Relaxed structures from a DFT study of an adlayer of CO on Al/Sc-terminated Al3Sc(111)

They can include metastable forms and reference structures, such as a clean host or a free molecule. Learned potentials proposed many of the starting structures, and made any amorphous part.

A slab (Al48C16O16Sc16), relaxed in rev-vdW-DF2 with the first 32 atoms held:
96
Lattice="11.5808 0 0 -5.7904 10.0292 0 0 0 25" pbc="T T F"
Sc 0 0 6
Al 2.895 0 6
Sc 5.79 0 6
Al 8.686 0 6
Al -1.448 2.507 6
Al 1.448 2.507 6
Al 4.343 2.507 6
Al 7.238 2.507 6
Sc -2.895 5.015 6
Al 0 5.015 6
Sc 2.895 5.015 6
Al 5.79 5.015 6
Al -4.343 7.522 6
Al -1.448 7.522 6
Al 1.448 7.522 6
Al 4.343 7.522 6
Al 1.448 0.836 8.364
Al 4.343 0.836 8.364
Al 7.238 0.836 8.364
Al 10.133 0.836 8.364
Sc 0 3.343 8.364
Al 2.895 3.343 8.364
Sc 5.79 3.343 8.364
Al 8.686 3.343 8.364
Al -1.448 5.85 8.364
Al 1.448 5.85 8.364
Al 4.343 5.85 8.364
Al 7.238 5.85 8.364
Sc -2.895 8.358 8.364
Al 0 8.358 8.364
Sc 2.895 8.358 8.364
Al 5.79 8.358 8.364
Al 4.154 4.192 10.528
Al -4.52 9.194 10.56
Al 0.025 1.609 10.695
Al 7.243 4.218 10.674
Al 2.911 6.642 10.73
Al -1.397 9.236 10.704
Al 5.789 1.685 10.768
Al 1.429 4.181 10.797
Al -1.415 4.298 10.828
Al -2.91 6.702 10.786
Al 4.325 9.207 10.791
Sc 2.893 1.599 10.944
Sc 8.745 1.84 10.856
Sc 5.773 6.609 10.942
Al 1.502 9.344 10.876
Sc 0.064 6.826 10.967
Al 5.381 4.196 12.685
Al -3.216 9.252 12.692
Al -0.846 2.649 12.972
Al 2.037 7.737 13.047
Al 9.13 0.169 13.225
Al 6.713 1.987 13.237
C 8.653 2.135 13.237
C 0.011 7.157 13.225
Al 1.778 2.899 13.278
C 5.431 6.091 13.344
Al -1.94 6.984 13.264
Al 4.662 7.918 13.319
C 2.57 1.085 13.406
Sc 8.153 4.526 13.463
Al 0.439 5.159 13.453
Sc -0.455 9.588 13.736
O 6.668 5.993 14.146
O 9.404 2.985 14.155
Sc 0.493 0.205 14.328
O 3.777 1.04 14.259
Sc 3.366 5.255 14.344
O 0.698 7.903 14.27
Al -4.19 7.588 14.58
Al 4.419 2.67 14.681
C 6.715 0.466 15.229
C -0.534 5.068 15.252
C 2.368 3.736 15.546
C 5.393 8.697 15.588
C -0.689 1.369 15.822
C 7.721 3.964 15.762
C 2.314 6.444 15.896
C -0.989 8.959 15.878
O 7.47 0.687 16.094
C 4.554 5.255 16.23
C 1.617 0.237 16.258
O 1.823 3.098 16.382
O -0.747 5.07 16.384
C -3.64 7.039 16.475
O 4.909 8.06 16.457
C 4.861 2.208 16.628
O 10.337 1.838 16.711
O 1.809 6.931 16.808
O 7.726 3.681 16.865
O -1.007 8.68 16.988
O 5.108 5.257 17.24
O 2.128 0.214 17.288
O -3.247 6.951 17.543
O 5.218 2.251 17.712
